Relaxed crystal structures

KNi5InN2 (P4/mmm), relaxed in r2SCAN:
{"group": "P4/mmm", "cell": {"a": 3.717, "c": 9.232}, "sites": [["In", "1a", 0, 0, 0], ["Ni", "1c", 0.5, 0.5, 0], ["Ni", "4i", 0, 0.5, 0.2052], ["K", "1b", 0, 0, 0.5], ["N", "2h", 0.5, 0.5, 0.2199]]}

CsNi12N4 (P4/mmm), relaxed in r2SCAN:
{"group": "P4/mmm", "cell": {"a": 5.117, "c": 9.754}, "sites": [["Ni", "1a", 0, 0, 0], ["Ni", "1c", 0.5, 0.5, 0], ["Ni", "2f", 0, 0.5, 0], ["Ni", "8r", 0.2509, 0.2509, 0.1805], ["N", "4i", 0, 0.5, 0.2077], ["Cs", "1b", 0, 0, 0.5]]}

CsNi20N4 (P4/mmm), relaxed in r2SCAN:
{"group": "P4/mmm", "cell": {"a": 4.94, "c": 13.389}, "sites": [["Ni", "4j", 0.2498, 0.2498, 0], ["Ni", "2g", 0, 0, 0.1266], ["Ni", "2h", 0.5, 0.5, 0.126], ["Ni", "4i", 0, 0.5, 0.1284], ["Ni", "8r", 0.2508, 0.2508, 0.2644], ["N", "4i", 0, 0.5, 0.3054], ["Cs", "1b", 0, 0, 0.5]]}

BaNi20N4 (P4/mmm), relaxed in r2SCAN:
{"group": "P4/mmm", "cell": {"a": 4.892, "c": 12.606}, "sites": [["Ni", "4j", 0.2496, 0.2496, 0], ["Ni", "2g", 0, 0, 0.1365], ["Ni", "2h", 0.5, 0.5, 0.1353], ["Ni", "4i", 0, 0.5, 0.1376], ["Ni", "8r", 0.2518, 0.2518, 0.2837], ["N", "4i", 0, 0.5, 0.3375], ["Ba", "1b", 0, 0, 0.5]]}

RbNi15N3 (Cmmm), relaxed in r2SCAN:
{"group": "Cmmm", "cell": {"a": 4.93, "b": 14.806, "c": 13.001}, "sites": [["Ni", "4e", 0.25, 0.25, 0], ["Ni", "8p", 0.2506, 0.0834, 0], ["Ni", "4k", 0, 0, 0.1298], ["Ni", "8n", 0, 0.3332, 0.1308], ["Ni", "4l", 0, 0.5, 0.1331], ["Ni", "8n", 0, 0.1669, 0.1321], ["Ni", "8m", 0.25, 0.25, 0.274], ["Ni", "16r", 0.2476, 0.0834, 0.2725], ["N", "4l", 0, 0.5, 0.3141], ["N", "8n", 0, 0.167, 0.3194], ["Rb", "4j", 0, 0.3589, 0.5]]}

KNi20N4 (P4/mmm), relaxed in r2SCAN:
{"group": "P4/mmm", "cell": {"a": 4.934, "c": 12.765}, "sites": [["Ni", "4j", 0.2498, 0.2498, 0], ["Ni", "2g", 0, 0, 0.1329], ["Ni", "2h", 0.5, 0.5, 0.1323], ["Ni", "4i", 0, 0.5, 0.1347], ["Ni", "8r", 0.2508, 0.2508, 0.2778], ["N", "4i", 0, 0.5, 0.3211], ["K", "1b", 0, 0, 0.5]]}

BaNi30N6 (Cmmm), relaxed in r2SCAN:
{"group": "Cmmm", "cell": {"a": 4.937, "b": 14.784, "c": 12.55}, "sites": [["Ni", "4e", 0.25, 0.25, 0], ["Ni", "8p", 0.248, 0.0844, 0], ["Ni", "4k", 0, 0, 0.1348], ["Ni", "8n", 0, 0.3331, 0.1351], ["Ni", "4l", 0, 0.5, 0.1334], ["Ni", "8n", 0, 0.1669, 0.1402], ["Ni", "8m", 0.25, 0.25, 0.2855], ["Ni", "16r", 0.2565, 0.082, 0.2815], ["N", "4l", 0, 0.5, 0.3408], ["N", "8n", 0, 0.1642, 0.3204], ["Ba", "2d", 0, 0, 0.5]]}

CsCo8Ni12N4 (P4/mmm), relaxed in r2SCAN:
{"group": "P4/mmm", "cell": {"a": 5.082, "c": 13.244}, "sites": [["Ni", "4j", 0.2499, 0.2499, 0], ["Ni", "2g", 0, 0, 0.1264], ["Ni", "2h", 0.5, 0.5, 0.126], ["Ni", "4i", 0, 0.5, 0.1267], ["Co", "8r", 0.2506, 0.2506, 0.2585], ["N", "4i", 0, 0.5, 0.2881], ["Cs", "1b", 0, 0, 0.5]]}

CsNi20N4 (Cmmm), relaxed in r2SCAN:
{"group": "Cmmm", "cell": {"a": 4.936, "b": 26.792, "c": 4.936}, "sites": [["Cs", "2a", 0, 0, 0], ["N", "4i", 0, 0.4028, 0], ["N", "4j", 0, 0.0969, 0.5], ["Ni", "16r", 0.2507, 0.1177, 0.2509], ["Ni", "4i", 0, 0.1868, 0], ["Ni", "4j", 0, 0.3129, 0.5], ["Ni", "4j", 0, 0.1856, 0.5], ["Ni", "4i", 0, 0.3146, 0], ["Ni", "8m", 0.25, 0.25, 0.2496]]}

CsNi20N4 (Cmmm), relaxed in r2SCAN:
{"group": "Cmmm", "cell": {"a": 3.648, "b": 43.526, "c": 3.646}, "sites": [["Cs", "2a", 0, 0, 0], ["N", "4j", 0, 0.4393, 0.5], ["N", "4j", 0, 0.189, 0.5], ["Ni", "4j", 0, 0.0689, 0.5], ["Ni", "4i", 0, 0.4317, 0], ["Ni", "4i", 0, 0.1094, 0], ["Ni", "4j", 0, 0.3923, 0.5], ["Ni", "4j", 0, 0.1456, 0.5], ["Ni", "4i", 0, 0.3543, 0], ["Ni", "4i", 0, 0.1872, 0], ["Ni", "4j", 0, 0.3112, 0.5], ["Ni", "4j", 0, 0.2314, 0.5], ["Ni", "4i", 0, 0.2685, 0]]}
